Relaxed surfaces of Sc7Ti2TaN10 (P63/mmc)

Miller indices refer to the conventional cell with roughly a = 3.1 Å, c = 51.4 Å. A slab's termination, or an adsorbate's site, needn't be the most stable one. Unless it was free, the lattice is the bulk crystal's, which may come from another functional.

A (0001) slab (40 N, 28 Sc, 4 Ta and 8 Ti atoms), relaxed in r2SCAN with the first 66 atoms held:
80
Lattice="3.1089 0 0 0 5.3848 0 0 0 66.4091" pbc="T T F"
Sc 0 1.795 12.705
Sc 1.554 4.487 12.705
N 1.554 0.897 14
N 0 3.59 14
Sc 0 0 15.312
Sc 1.554 2.692 15.312
N 0 1.795 16.634
N 1.554 4.487 16.634
Ti 1.554 0.897 17.829
Ti 0 3.59 17.829
N 0 0 19.009
N 1.554 2.692 19.009
Sc 0 1.795 20.351
Sc 1.554 4.487 20.351
N 1.554 0.897 21.642
N 0 3.59 21.642
Sc 0 0 22.955
Sc 1.554 2.692 22.955
N 0 1.795 24.268
N 1.554 4.487 24.268
Sc 1.554 0.897 25.559
Sc 0 3.59 25.559
N 0 0 26.9
N 1.554 2.692 26.9
Ti 0 1.795 28.081
Ti 1.554 4.487 28.081
N 1.554 0.897 29.276
N 0 3.59 29.276
Sc 0 0 30.597
Sc 1.554 2.692 30.597
N 0 1.795 31.909
N 1.554 4.487 31.909
Sc 1.554 0.897 33.205
Sc 0 3.59 33.205
N 0 0 34.521
N 1.554 2.692 34.521
Ta 0 1.795 35.832
Ta 1.554 4.487 35.832
N 0 0 37.143
N 1.554 2.692 37.143
Sc 1.554 0.897 38.459
Sc 0 3.59 38.459
N 0 1.795 39.755
N 1.554 4.487 39.755
Sc 0 0 41.067
Sc 1.554 2.692 41.067
N 1.554 0.897 42.388
N 0 3.59 42.388
Ti 0 1.795 43.583
Ti 1.554 4.487 43.583
N 0 0 44.764
N 1.554 2.692 44.764
Sc 1.554 0.897 46.105
Sc 0 3.59 46.105
N 0 1.795 47.396
N 1.554 4.487 47.396
Sc 0 0 48.709
Sc 1.554 2.692 48.709
N 1.554 0.897 50.022
N 0 3.59 50.022
Sc 0 1.795 51.313
Sc 1.554 4.487 51.313
N 0 0 52.655
N 1.554 2.692 52.655
Ti 1.554 0.897 53.835
Ti 0 3.59 53.835
Sc 1.554 4.41 7.756
N 0 5.353 8.749
N 1.554 2.737 8.865
Ta 1.554 0.944 10.037
Ta 0 3.564 10.121
N 0 0.012 11.378
N 1.554 2.683 11.42
N 0 1.762 54.971
N 1.554 4.51 55.045
Sc 1.554 2.708 56.303
Sc 0 5.312 56.514
N 0 3.481 57.493
N 1.554 1.034 57.738
Sc 0 1.965 58.723
